Relaxed structures from a DFT study of CHCCHC adsorbed on Cu(111)

They can include metastable forms and reference structures, such as a clean host or a free molecule. Learned potentials proposed many of the starting structures, and made any amorphous part.

A slab (C4Cu64H2), relaxed in rev-vdW-DF2 with the first 32 atoms held:
70
Lattice="10.2041 0 0 -5.102 8.837 0 0 0 22.5" pbc="T T F"
Cu 1.276 0.736 6
Cu 3.826 0.736 6
Cu 6.378 0.736 6
Cu 8.929 0.736 6
Cu 0 2.946 6
Cu 2.551 2.946 6
Cu 5.102 2.946 6
Cu 7.653 2.946 6
Cu -1.276 5.155 6
Cu 1.275 5.155 6
Cu 3.826 5.155 6
Cu 6.378 5.155 6
Cu -2.551 7.364 6
Cu 0 7.364 6
Cu 2.551 7.364 6
Cu 5.102 7.364 6
Cu 0 0 8.083
Cu 2.551 0 8.083
Cu 5.102 0 8.083
Cu 7.653 0 8.083
Cu -1.276 2.209 8.083
Cu 1.275 2.209 8.083
Cu 3.826 2.209 8.083
Cu 6.378 2.209 8.083
Cu -2.551 4.418 8.083
Cu 0 4.418 8.083
Cu 2.551 4.418 8.083
Cu 5.102 4.418 8.083
Cu -3.827 6.628 8.083
Cu -1.276 6.628 8.083
Cu 1.276 6.628 8.083
Cu 3.826 6.628 8.083
Cu 2.521 1.488 10.141
Cu 1.255 3.702 10.127
Cu -0.012 5.904 10.128
Cu -1.3 8.097 10.125
Cu -0.057 1.487 10.175
Cu 5.087 1.465 10.155
Cu 7.609 1.496 10.158
Cu -1.307 3.7 10.15
Cu 3.811 3.704 10.162
Cu 6.355 3.706 10.158
Cu -2.591 5.912 10.159
Cu 2.559 5.893 10.182
Cu 5.067 5.911 10.156
Cu -3.859 8.115 10.156
Cu 1.25 8.121 10.163
Cu 3.787 8.133 10.17
Cu 5.028 2.86 12.149
Cu 3.745 0.705 12.168
Cu 1.22 0.775 12.221
Cu -0.003 3 12.197
Cu 2.483 2.958 12.183
Cu 7.697 3.057 12.226
Cu -1.286 5.223 12.191
Cu 1.244 5.18 12.217
Cu -2.597 7.404 12.201
Cu -0.054 7.363 12.197
Cu 2.509 7.354 12.208
Cu 5.053 7.456 12.2
Cu 6.323 0.647 12.336
Cu 8.838 0.79 12.315
Cu 6.366 5.242 12.265
Cu 3.785 5.2 12.408
C 5.145 4.412 13.514
C 7.537 1.621 13.788
C 6.444 2.39 13.762
C 5.396 3.225 14.236
H 8.155 1.47 14.682
H 4.725 2.861 15.027

A slab (C4Cu64H2), relaxed in rev-vdW-DF2 with the first 32 atoms held:
70
Lattice="10.2041 0 0 -5.102 8.837 0 0 0 22.5" pbc="T T F"
Cu 1.276 0.736 6
Cu 3.826 0.736 6
Cu 6.378 0.736 6
Cu 8.929 0.736 6
Cu 0 2.946 6
Cu 2.551 2.946 6
Cu 5.102 2.946 6
Cu 7.653 2.946 6
Cu -1.276 5.155 6
Cu 1.275 5.155 6
Cu 3.826 5.155 6
Cu 6.378 5.155 6
Cu -2.551 7.364 6
Cu 0 7.364 6
Cu 2.551 7.364 6
Cu 5.102 7.364 6
Cu 0 0 8.083
Cu 2.551 0 8.083
Cu 5.102 0 8.083
Cu 7.653 0 8.083
Cu -1.276 2.209 8.083
Cu 1.275 2.209 8.083
Cu 3.826 2.209 8.083
Cu 6.378 2.209 8.083
Cu -2.551 4.418 8.083
Cu 0 4.418 8.083
Cu 2.551 4.418 8.083
Cu 5.102 4.418 8.083
Cu -3.827 6.628 8.083
Cu -1.276 6.628 8.083
Cu 1.276 6.628 8.083
Cu 3.826 6.628 8.083
Cu -0.03 1.487 10.147
Cu 2.526 1.49 10.132
Cu 5.076 1.493 10.136
Cu 7.642 1.504 10.146
Cu 3.776 3.703 10.124
Cu 2.511 5.912 10.147
Cu 5.066 5.893 10.134
Cu -3.845 8.112 10.146
Cu -1.304 3.7 10.17
Cu 1.208 3.688 10.171
Cu 6.377 3.687 10.188
Cu -2.576 5.908 10.152
Cu -0.02 5.929 10.18
Cu -1.271 8.1 10.196
Cu 1.247 8.126 10.158
Cu 3.793 8.115 10.157
Cu 1.267 0.736 12.189
Cu 8.958 0.67 12.215
Cu 3.758 0.778 12.193
Cu 6.312 0.877 12.165
Cu 2.485 2.958 12.206
Cu 5.008 3.027 12.173
Cu 1.22 5.118 12.201
Cu -1.319 5.219 12.199
Cu 3.773 5.171 12.2
Cu 6.324 5.208 12.214
Cu 5.094 7.346 12.19
Cu -2.575 7.387 12.234
Cu -0.102 2.946 12.318
Cu 7.585 3.074 12.344
Cu 2.52 7.33 12.253
Cu -0.035 7.383 12.419
C 1.328 8.167 13.538
C 7.72 1.348 13.738
C 8.829 2.104 13.79
C 6.707 0.492 14.274
H -0.779 2.249 14.7
H 6.083 0.828 15.116

A slab (C4Cu64H2), relaxed in rev-vdW-DF2 with the first 32 atoms held:
70
Lattice="10.2041 0 0 -5.102 8.837 0 0 0 22.5" pbc="T T F"
Cu 1.276 0.736 6
Cu 3.826 0.736 6
Cu 6.378 0.736 6
Cu 8.929 0.736 6
Cu 0 2.946 6
Cu 2.551 2.946 6
Cu 5.102 2.946 6
Cu 7.653 2.946 6
Cu -1.276 5.155 6
Cu 1.275 5.155 6
Cu 3.826 5.155 6
Cu 6.378 5.155 6
Cu -2.551 7.364 6
Cu 0 7.364 6
Cu 2.551 7.364 6
Cu 5.102 7.364 6
Cu 0 0 8.083
Cu 2.551 0 8.083
Cu 5.102 0 8.083
Cu 7.653 0 8.083
Cu -1.276 2.209 8.083
Cu 1.275 2.209 8.083
Cu 3.826 2.209 8.083
Cu 6.378 2.209 8.083
Cu -2.551 4.418 8.083
Cu 0 4.418 8.083
Cu 2.551 4.418 8.083
Cu 5.102 4.418 8.083
Cu -3.827 6.628 8.083
Cu -1.276 6.628 8.083
Cu 1.276 6.628 8.083
Cu 3.826 6.628 8.083
Cu -0.026 1.486 10.13
Cu 2.521 1.483 10.13
Cu 5.067 1.49 10.147
Cu 7.621 1.484 10.149
Cu -1.305 3.698 10.146
Cu 6.346 3.7 10.147
Cu -2.575 5.914 10.133
Cu -3.855 8.117 10.137
Cu 1.236 8.114 10.139
Cu 1.242 3.707 10.155
Cu 3.795 3.722 10.183
Cu -0.021 5.915 10.151
Cu 2.531 5.9 10.196
Cu 5.051 5.903 10.175
Cu -1.28 8.106 10.177
Cu 3.785 8.122 10.15
Cu 1.233 0.754 12.211
Cu 3.779 0.766 12.207
Cu 6.333 0.806 12.198
Cu 8.894 0.78 12.195
Cu -0.057 2.938 12.193
Cu 2.505 2.917 12.176
Cu 5.075 2.958 12.213
Cu 7.618 2.974 12.215
Cu 1.195 5.095 12.218
Cu -1.344 5.17 12.193
Cu 6.368 5.183 12.191
Cu -2.607 7.396 12.212
Cu 5.075 7.411 12.192
Cu 2.534 7.453 12.219
Cu -0.097 7.413 12.341
Cu 3.855 5.154 12.384
C 1.258 6.678 13.454
C 1.568 5.735 14.432
C 4.077 4.907 14.511
C 2.898 5.301 14.592
H 5.04 4.714 14.951
H 0.809 5.329 15.113

A slab (C4Cu64H2), relaxed in rev-vdW-DF2 with the first 32 atoms held:
70
Lattice="10.2041 0 0 -5.102 8.837 0 0 0 22.5" pbc="T T F"
Cu 1.276 0.736 6
Cu 3.826 0.736 6
Cu 6.378 0.736 6
Cu 8.929 0.736 6
Cu 0 2.946 6
Cu 2.551 2.946 6
Cu 5.102 2.946 6
Cu 7.653 2.946 6
Cu -1.276 5.155 6
Cu 1.275 5.155 6
Cu 3.826 5.155 6
Cu 6.378 5.155 6
Cu -2.551 7.364 6
Cu 0 7.364 6
Cu 2.551 7.364 6
Cu 5.102 7.364 6
Cu 0 0 8.083
Cu 2.551 0 8.083
Cu 5.102 0 8.083
Cu 7.653 0 8.083
Cu -1.276 2.209 8.083
Cu 1.275 2.209 8.083
Cu 3.826 2.209 8.083
Cu 6.378 2.209 8.083
Cu -2.551 4.418 8.083
Cu 0 4.418 8.083
Cu 2.551 4.418 8.083
Cu 5.102 4.418 8.083
Cu -3.827 6.628 8.083
Cu -1.276 6.628 8.083
Cu 1.276 6.628 8.083
Cu 3.826 6.628 8.083
Cu 2.525 1.493 10.133
Cu 5.079 1.486 10.142
Cu -1.307 3.696 10.142
Cu 1.247 3.699 10.145
Cu 3.796 3.695 10.133
Cu -0.027 5.913 10.142
Cu 5.08 5.904 10.145
Cu -3.849 8.113 10.146
Cu 3.803 8.114 10.14
Cu -0.05 1.483 10.161
Cu 7.634 1.476 10.161
Cu 6.347 3.715 10.169
Cu -2.588 5.913 10.171
Cu 2.518 5.931 10.162
Cu -1.32 8.111 10.171
Cu 1.264 8.115 10.162
Cu 1.258 0.807 12.167
Cu 3.781 0.764 12.205
Cu 6.303 0.78 12.211
Cu -0.038 2.974 12.208
Cu 2.507 2.971 12.212
Cu 5.056 2.971 12.205
Cu 7.617 2.971 12.199
Cu 3.757 5.134 12.168
Cu -1.276 5.157 12.176
Cu 1.234 5.175 12.208
Cu -0.038 7.384 12.2
Cu 5.078 7.375 12.175
Cu 8.878 0.791 12.317
Cu 6.341 5.169 12.304
Cu -2.581 7.389 12.308
Cu 2.482 7.382 12.32
C 3.779 8.134 13.569
C -3.676 6.547 13.92
C 5.485 7.153 14.436
H -2.901 6.076 14.542
C 4.334 7.825 14.797
H 3.979 8.05 15.807

A slab (C4Cu64H2), relaxed in rev-vdW-DF2 with the first 32 atoms held:
70
Lattice="10.2041 0 0 -5.102 8.837 0 0 0 22.5" pbc="T T F"
Cu 1.276 0.736 6
Cu 3.826 0.736 6
Cu 6.378 0.736 6
Cu 8.929 0.736 6
Cu 0 2.946 6
Cu 2.551 2.946 6
Cu 5.102 2.946 6
Cu 7.653 2.946 6
Cu -1.276 5.155 6
Cu 1.275 5.155 6
Cu 3.826 5.155 6
Cu 6.378 5.155 6
Cu -2.551 7.364 6
Cu 0 7.364 6
Cu 2.551 7.364 6
Cu 5.102 7.364 6
Cu 0 0 8.083
Cu 2.551 0 8.083
Cu 5.102 0 8.083
Cu 7.653 0 8.083
Cu -1.276 2.209 8.083
Cu 1.275 2.209 8.083
Cu 3.826 2.209 8.083
Cu 6.378 2.209 8.083
Cu -2.551 4.418 8.083
Cu 0 4.418 8.083
Cu 2.551 4.418 8.083
Cu 5.102 4.418 8.083
Cu -3.827 6.628 8.083
Cu -1.276 6.628 8.083
Cu 1.276 6.628 8.083
Cu 3.826 6.628 8.083
Cu -0.027 1.484 10.131
Cu 5.076 1.493 10.136
Cu -1.3 3.695 10.138
Cu 6.342 3.696 10.145
Cu -2.586 5.905 10.133
Cu -0.029 5.905 10.147
Cu 2.522 5.912 10.143
Cu 5.069 5.909 10.136
Cu -3.857 8.122 10.148
Cu -1.304 8.116 10.144
Cu 1.247 8.119 10.148
Cu 2.51 1.507 10.197
Cu 7.648 1.483 10.175
Cu 1.261 3.695 10.184
Cu 3.773 3.687 10.173
Cu 3.794 8.135 10.173
Cu 1.253 0.681 12.219
Cu 3.824 0.731 12.18
Cu 6.338 0.753 12.209
Cu -0.058 3.026 12.207
Cu 5.071 2.962 12.199
Cu 7.579 2.988 12.21
Cu -1.322 5.188 12.194
Cu 1.232 5.22 12.198
Cu 3.79 5.199 12.18
Cu 6.337 5.179 12.2
Cu 5.051 7.347 12.198
Cu -2.573 7.361 12.193
Cu -0.037 7.386 12.222
Cu 2.5 7.388 12.209
Cu 8.852 0.717 12.368
Cu 2.551 3.013 12.395
C -0.035 1.568 13.469
C 0.843 1.425 14.535
C 2.884 3.101 14.5
C 1.918 2.323 14.645
H 3.565 3.822 14.921
H 0.739 0.631 15.286
